Relaxed structures from a DFT study of these cases:
- the reaction Hf(hfac)* + F* + Hhfac(g) → Hf(hfac)2* + HF(g) at a top Hf atom (originally bonded to 6 F) on amorphous HfF4
- the reaction Hf(hfac)2* + 2 F* → Hf vacancy + HfF2(hfac)2(g) at a top Hf atom (originally bonded to 6 F) on amorphous HfF4
- the reaction Hf* + 4 F* → Hf vacancy + HfF4(g) at a top Hf atom (originally bonded to 6 F) on amorphous HfF4
- the reaction Hf* + 4 F* + 2 Hhfac(g) → Hf vacancy + HfF2(hfac)2(g) + 2 HF(g) at a top Hf atom (originally bonded to 6 F) on amorphous HfF4
- a top Hf atom (originally bonded to 6 F) carrying 1 hfac (the surface has 1 F fewer) on amorphous HfF4
- a top Hf atom (originally bonded to 6 F) carrying 2 hfac (the surface has 2 F fewer) on amorphous HfF4

They can include metastable forms and reference structures, such as a clean host or a free molecule. Learned potentials proposed many of the starting structures, and made any amorphous part.

A slab (C10F94H2Hf21O4), relaxed in r2SCAN+rVV10 with the first 41 atoms held:
131
Lattice="11.8 0 0 0 11.8 0 0 0 30" pbc="T T F"
F 5.717 9.584 6
F 1.492 7.548 6.907
F 9.397 2.659 7.144
F 1.214 11.111 7.293
F 5.964 4.958 7.647
F 2.848 3.16 7.697
F 9.274 11.02 7.718
F 5.382 11.571 7.737
F 3.58 6.214 7.822
F 3.494 8.928 7.803
Hf 5.394 9.531 7.841
F 5.854 7.575 8.051
F 11.416 1.073 8.326
F 5.754 2.096 8.572
F 0.294 3.442 8.555
F 7.288 9.639 8.612
F 8.407 6.707 8.658
Hf 2.073 7.484 8.687
Hf 10.201 2.698 8.822
F 10.072 4.825 8.817
F 11.653 7.276 8.796
F 3.118 0.094 8.944
F 1.584 5.478 9.087
Hf 5.205 5.897 9.073
Hf 1.021 11.507 9.11
F 1.482 9.423 9.271
Hf 2.189 3.504 9.42
Hf 8.826 10.73 9.517
Hf 5.036 0.693 9.615
F 9.318 0.978 9.594
F 9.474 8.8 9.646
Hf 9.971 6.732 9.745
F 4.931 10.3 9.732
F 11.016 10.793 9.744
F 8.427 3.249 9.844
F 3.878 7.447 9.807
F 1.375 1.622 9.867
F 7.02 11.754 9.894
F 3.743 4.77 10.005
F 3.712 2.307 10.123
F 6.196 4.356 10.172
F 6.28 6.835 10.546
F 1.596 7.3 10.824
F 10.855 2.693 10.894
F 10.872 5.237 11
F 6.017 1.893 11.072
F 1.731 11.341 11.169
F 1.247 3.839 11.337
F 8.649 6.528 11.304
F 10.976 7.619 11.384
F 4.193 0.292 11.51
Hf 7.308 3.368 11.52
F 7.47 8.837 11.579
F 8.96 11.071 11.56
F 8.342 1.628 12.046
F 9.097 4.038 12.252
F 2.609 9.224 12.277
F 0.176 9.606 12.327
F 6.817 5.118 12.413
Hf 11.234 3.919 12.527
Hf 7.062 7.2 12.504
Hf 0.862 7.737 12.637
F 5.042 7.131 12.66
F 11.067 11.729 12.711
F 4.893 10.19 12.77
Hf 2.98 11.112 12.756
F 0.352 5.781 13.013
F 2.615 1.46 13.13
Hf 9.237 0.337 13.34
F 6.487 2.817 13.291
F 4.084 4.55 13.264
F 10.461 2.216 13.398
F 2.582 6.856 13.384
F 7.264 11.237 13.649
F 1.056 3.389 13.798
F 9.483 10.077 13.809
F 8.561 6.553 13.853
F 11.019 8.053 13.961
F 6.894 8.663 14.015
F 1.371 11.27 14.036
F 10.338 4.683 14.291
F 4.622 1.739 14.393
Hf 3.049 3.096 14.374
F 1.379 8.829 14.351
Hf 11.463 10.108 14.35
Hf 4.215 6.397 14.541
F 6.206 6.235 14.562
F 4.395 8.476 14.682
Hf 5.741 10.217 14.678
F 3.836 11.072 14.684
F 8.236 1.504 14.768
F 10.451 0.078 15.019
F 7.669 4.026 15.03
F 2.705 4.989 15.162
Hf 6.421 2.335 15.337
F 4.931 3.772 15.494
F 6.095 0.277 15.633
Hf 8.934 5.544 15.64
F 2.508 2.403 16.035
F 11.544 9.767 16.2
O 8.598 7.544 16.278
F 4.347 6.559 16.422
F 1.465 7.159 16.378
F 5.965 9.562 16.439
O 10.703 6.112 16.546
F 8.611 10.231 16.457
O 9.568 3.734 16.672
C 11.717 5.509 17.039
C 10.666 3.365 17.146
F 11.783 1.282 17.21
F 6.7 2.435 17.188
O 7.527 5.335 17.182
C 0.01 4.161 17.298
C 8.067 8.072 17.299
F 9.621 1.249 17.428
C 1.048 6.459 17.442
C 8.51 9.514 17.589
C 10.724 1.929 17.704
H 0.912 3.742 17.716
F 2.083 5.808 17.965
C 6.96 6.091 18.03
C 7.209 7.441 18.191
F 9.717 9.461 18.161
F 5.151 4.587 18.297
F 0.587 7.326 18.349
F 7.689 10.149 18.421
F 10.863 1.989 19.041
C 5.994 5.361 18.971
H 6.719 8.006 18.966
F 5.287 6.221 19.712
F 6.711 4.585 19.801

A slab (C10F94H2Hf21O4), relaxed in r2SCAN+rVV10 with the first 41 atoms held:
131
Lattice="11.8 0 0 0 11.8 0 0 0 30" pbc="T T F"
F 5.717 9.584 6
F 1.492 7.548 6.907
F 9.397 2.659 7.144
F 1.214 11.111 7.293
F 5.964 4.958 7.647
F 2.848 3.16 7.697
F 9.274 11.02 7.718
F 5.382 11.571 7.737
F 3.58 6.214 7.822
F 3.494 8.928 7.803
Hf 5.394 9.531 7.841
F 5.854 7.575 8.051
F 11.416 1.073 8.326
F 5.754 2.096 8.572
F 0.294 3.442 8.555
F 7.288 9.639 8.612
F 8.407 6.707 8.658
Hf 2.073 7.484 8.687
Hf 10.201 2.698 8.822
F 10.072 4.825 8.817
F 11.653 7.276 8.796
F 3.118 0.094 8.944
F 1.584 5.478 9.087
Hf 5.205 5.897 9.073
Hf 1.021 11.507 9.11
F 1.482 9.423 9.271
Hf 2.189 3.504 9.42
Hf 8.826 10.73 9.517
Hf 5.036 0.693 9.615
F 9.318 0.978 9.594
F 9.474 8.8 9.646
Hf 9.971 6.732 9.745
F 4.931 10.3 9.732
F 11.016 10.793 9.744
F 8.427 3.249 9.844
F 3.878 7.447 9.807
F 1.375 1.622 9.867
F 7.02 11.754 9.894
F 3.743 4.77 10.005
F 3.712 2.307 10.123
F 6.196 4.356 10.172
F 6.28 6.835 10.546
F 1.596 7.301 10.824
F 10.854 2.694 10.895
F 10.871 5.238 11.001
F 6.017 1.893 11.071
F 1.732 11.34 11.169
F 1.247 3.839 11.338
F 8.649 6.527 11.304
F 10.976 7.619 11.384
F 4.193 0.293 11.511
Hf 7.308 3.368 11.519
F 7.47 8.837 11.579
F 8.96 11.07 11.56
F 8.342 1.628 12.046
F 9.096 4.038 12.254
F 2.609 9.224 12.28
F 0.176 9.606 12.329
F 6.817 5.118 12.413
Hf 11.233 3.919 12.528
Hf 7.063 7.2 12.504
Hf 0.861 7.737 12.637
F 5.042 7.133 12.66
F 11.068 11.729 12.709
F 4.892 10.189 12.769
Hf 2.98 11.112 12.756
F 0.351 5.782 13.014
F 2.614 1.458 13.131
Hf 9.24 0.337 13.339
F 6.486 2.817 13.29
F 4.085 4.55 13.265
F 10.461 2.215 13.398
F 2.583 6.856 13.383
F 7.264 11.237 13.648
F 1.057 3.389 13.797
F 9.483 10.078 13.81
F 8.561 6.551 13.854
F 11.017 8.053 13.961
F 6.896 8.663 14.015
F 1.372 11.267 14.037
F 10.339 4.679 14.293
F 4.622 1.739 14.392
Hf 3.05 3.096 14.374
F 1.377 8.825 14.354
Hf 11.463 10.107 14.353
Hf 4.215 6.398 14.541
F 6.205 6.234 14.562
F 4.395 8.476 14.683
Hf 5.742 10.218 14.676
F 3.837 11.073 14.684
F 8.237 1.504 14.767
F 10.456 0.078 15.018
F 7.669 4.025 15.027
F 2.706 4.99 15.162
Hf 6.421 2.335 15.336
F 4.931 3.771 15.494
F 6.096 0.277 15.632
Hf 8.932 5.544 15.642
F 2.507 2.403 16.034
F 11.542 9.764 16.202
O 8.603 7.544 16.279
F 4.348 6.558 16.422
F 1.464 7.153 16.383
F 5.969 9.564 16.438
O 10.704 6.107 16.548
F 8.618 10.233 16.458
O 9.559 3.735 16.677
C 11.716 5.5 17.04
C 10.657 3.361 17.148
F 11.775 1.279 17.234
F 6.704 2.434 17.186
O 7.516 5.34 17.176
C 0.005 4.151 17.296
C 8.066 8.074 17.296
F 9.61 1.244 17.419
C 1.05 6.447 17.443
C 8.512 9.515 17.589
C 10.707 1.926 17.71
H 0.907 3.729 17.711
F 2.086 5.791 17.959
C 6.943 6.1 18.017
C 7.198 7.448 18.181
F 9.717 9.459 18.164
F 5.152 4.572 18.278
F 0.593 7.308 18.359
F 7.691 10.152 18.419
H 6.702 8.016 18.95
F 10.825 1.99 19.048
C 5.963 5.378 18.951
F 5.226 6.245 19.652
F 6.673 4.636 19.819

A slab (C10F94H2Hf21O4), relaxed in r2SCAN+rVV10 with the first 41 atoms held:
131
Lattice="11.8 0 0 0 11.8 0 0 0 30" pbc="T T F"
F 5.717 9.584 6
F 1.492 7.548 6.907
F 9.397 2.659 7.144
F 1.214 11.111 7.293
F 5.964 4.958 7.647
F 2.848 3.16 7.697
F 9.274 11.02 7.718
F 5.382 11.571 7.737
F 3.58 6.214 7.822
F 3.494 8.928 7.803
Hf 5.394 9.531 7.841
F 5.854 7.575 8.051
F 11.416 1.073 8.326
F 5.754 2.096 8.572
F 0.294 3.442 8.555
F 7.288 9.639 8.612
F 8.407 6.707 8.658
Hf 2.073 7.484 8.687
Hf 10.201 2.698 8.822
F 10.072 4.825 8.817
F 11.653 7.276 8.796
F 3.118 0.094 8.944
F 1.584 5.478 9.087
Hf 5.205 5.897 9.073
Hf 1.021 11.507 9.11
F 1.482 9.423 9.271
Hf 2.189 3.504 9.42
Hf 8.826 10.73 9.517
Hf 5.036 0.693 9.615
F 9.318 0.978 9.594
F 9.474 8.8 9.646
Hf 9.971 6.732 9.745
F 4.931 10.3 9.732
F 11.016 10.793 9.744
F 8.427 3.249 9.844
F 3.878 7.447 9.807
F 1.375 1.622 9.867
F 7.02 11.754 9.894
F 3.743 4.77 10.005
F 3.712 2.307 10.123
F 6.196 4.356 10.172
F 6.243 6.826 10.57
F 1.649 7.284 10.844
F 10.838 2.685 10.892
F 10.867 5.267 10.992
F 6.019 1.891 11.072
F 1.707 11.205 11.164
F 1.204 3.856 11.287
F 8.638 6.576 11.299
F 11.006 7.627 11.446
F 4.127 0.327 11.483
Hf 7.309 3.381 11.511
F 7.408 8.836 11.526
F 9.054 11.083 11.574
F 8.374 1.627 11.973
F 9.089 4.077 12.221
F 6.788 5.133 12.437
Hf 11.214 3.918 12.517
Hf 7.022 7.223 12.53
F 0.084 9.561 12.535
Hf 0.9 7.716 12.62
F 2.487 9.132 12.561
F 4.942 7.036 12.684
F 4.831 10.197 12.699
Hf 2.979 11.124 12.763
F 11.105 11.758 12.945
F 0.377 5.805 12.982
F 2.355 1.232 13.193
F 3.572 4.541 13.241
F 6.638 2.804 13.279
Hf 9.146 0.399 13.376
F 10.382 2.233 13.396
F 7.259 11.269 13.561
F 0.979 3.399 13.738
F 4.544 2.024 13.842
F 8.623 6.633 13.818
F 2.466 6.978 13.809
F 6.953 8.78 13.928
F 9.467 10.05 13.874
F 1.469 10.872 14.198
F 10.358 4.72 14.254
F 11.739 8.185 14.421
Hf 4.258 6.143 14.523
F 6.285 6.508 14.535
Hf 11.368 10.28 14.508
Hf 2.877 2.897 14.574
F 3.856 11.202 14.632
F 4.515 8.624 14.728
Hf 5.73 10.248 14.652
F 8.128 1.515 14.754
F 7.75 4.078 14.948
F 5.26 4.35 15.019
F 10.275 0.133 15.15
Hf 6.225 2.492 15.3
F 5.931 0.445 15.418
F 2.749 4.719 15.461
Hf 8.937 5.567 15.617
F 1.745 1.945 15.753
F 4.259 2.472 16.12
F 4.278 6.61 16.349
O 8.661 7.568 16.291
F 11.757 10.021 16.33
F 6.247 9.804 16.416
O 10.741 6.117 16.508
F 1.496 7.151 16.452
F 8.903 10.224 16.637
O 9.531 3.808 16.714
F 6.834 2.556 17.07
O 7.434 5.396 17.074
C 11.71 5.52 17.088
C 10.585 3.424 17.272
C 8.125 8.083 17.318
C 11.748 4.186 17.434
C 1.039 6.467 17.508
F 9.452 1.357 17.562
F 11.616 1.323 17.679
C 8.69 9.453 17.712
C 10.521 2.037 17.943
H 0.812 3.769 17.928
C 6.862 6.154 17.914
F 5.083 4.595 18.088
F 2.054 5.819 18.075
C 7.18 7.481 18.137
F 9.873 9.239 18.306
F 0.553 7.349 18.39
F 7.911 10.112 18.563
C 5.817 5.45 18.79
H 6.693 8.046 18.914
F 10.456 2.22 19.277
F 5.007 6.326 19.389
F 6.466 4.761 19.746

A slab (C10F94H2Hf21O4), relaxed in r2SCAN+rVV10 with the first 41 atoms held:
131
Lattice="11.8 0 0 0 11.8 0 0 0 30" pbc="T T F"
F 5.717 9.584 6
F 1.492 7.548 6.907
F 9.397 2.659 7.144
F 1.214 11.111 7.293
F 5.964 4.958 7.647
F 2.848 3.16 7.697
F 9.274 11.02 7.718
F 5.382 11.571 7.737
F 3.58 6.214 7.822
F 3.494 8.928 7.803
Hf 5.394 9.531 7.841
F 5.854 7.575 8.051
F 11.416 1.073 8.326
F 5.754 2.096 8.572
F 0.294 3.442 8.555
F 7.288 9.639 8.612
F 8.407 6.707 8.658
Hf 2.073 7.484 8.687
Hf 10.201 2.698 8.822
F 10.072 4.825 8.817
F 11.653 7.276 8.796
F 3.118 0.094 8.944
F 1.584 5.478 9.087
Hf 5.205 5.897 9.073
Hf 1.021 11.507 9.11
F 1.482 9.423 9.271
Hf 2.189 3.504 9.42
Hf 8.826 10.73 9.517
Hf 5.036 0.693 9.615
F 9.318 0.978 9.594
F 9.474 8.8 9.646
Hf 9.971 6.732 9.745
F 4.931 10.3 9.732
F 11.016 10.793 9.744
F 8.427 3.249 9.844
F 3.878 7.447 9.807
F 1.375 1.622 9.867
F 7.02 11.754 9.894
F 3.743 4.77 10.005
F 3.712 2.307 10.123
F 6.196 4.356 10.172
F 6.276 6.877 10.512
F 10.856 2.764 10.878
F 1.651 7.342 10.865
F 10.901 5.315 10.978
F 1.749 11.227 11.134
F 6.024 1.929 11.163
F 1.287 3.792 11.307
F 8.668 6.678 11.316
F 11.066 7.731 11.297
F 4.191 0.213 11.5
Hf 7.345 3.402 11.534
F 7.373 8.94 11.552
F 9.034 11.053 11.593
F 8.419 1.661 12.009
F 11.304 0.416 12.116
F 9.151 4.096 12.217
F 6.89 5.192 12.327
Hf 11.324 3.996 12.473
Hf 6.938 7.298 12.471
F 2.317 9.221 12.486
F 4.904 7.094 12.595
Hf 0.821 7.776 12.65
F 0.626 5.719 12.783
F 11.575 9.559 12.818
Hf 2.923 11.14 12.812
F 4.628 10.045 12.976
Hf 9.683 0.498 13.11
F 2.379 1.358 13.085
F 4.156 4.451 13.305
F 10.509 2.404 13.474
F 6.801 3.002 13.493
F 2.499 6.903 13.584
F 4.626 1.627 13.751
F 1.094 3.419 13.764
F 8.499 6.894 13.806
F 10.935 7.334 13.796
F 6.621 8.74 13.955
F 9.508 10.442 14.011
F 6.431 11.583 14.002
F 1.305 11.056 14.086
F 10.466 4.943 14.16
Hf 3.063 2.908 14.347
F 6.202 6.218 14.373
Hf 4.213 6.245 14.506
F 8.347 1.187 14.581
F 1.009 8.598 14.676
F 10.963 0.292 14.769
F 4.278 8.281 14.832
F 3.654 11.166 14.772
Hf 11.424 10.084 14.901
Hf 6.357 1.688 15.03
Hf 5.421 10.052 15.055
F 2.77 4.792 15.206
Hf 9.82 6.559 15.338
F 4.819 3.095 15.517
F 10.127 8.627 15.682
F 2.375 2.045 15.859
F 5.563 0.263 16.17
O 7.284 9.87 16.164
F 4.636 6.127 16.349
F 7.177 2.62 16.443
O 11.611 6.707 16.394
O 8.172 7.013 16.461
F 9.987 2.061 16.615
O 9.781 4.844 16.567
F 0.1 10.395 16.694
F 2.332 7.373 16.808
F 4.785 9.685 16.809
C 10.658 4.209 17.223
C 0.487 5.953 17.162
F 8.146 0.207 17.419
C 7.475 9.743 17.395
C 0.127 4.677 17.553
C 7.726 7.293 17.625
C 10.227 2.813 17.69
C 1.734 6.628 17.74
F 7.143 5.029 17.946
C 7.48 8.549 18.129
H 0.789 4.081 18.16
F 2.596 5.744 18.231
C 7.683 11.039 18.211
F 11.183 2.22 18.412
F 9.125 2.887 18.433
C 7.596 6.096 18.58
F 1.345 7.443 18.733
F 6.535 11.435 18.762
F 8.824 5.812 19.082
H 7.335 8.63 19.198
F 8.572 10.845 19.194
F 6.795 6.365 19.613
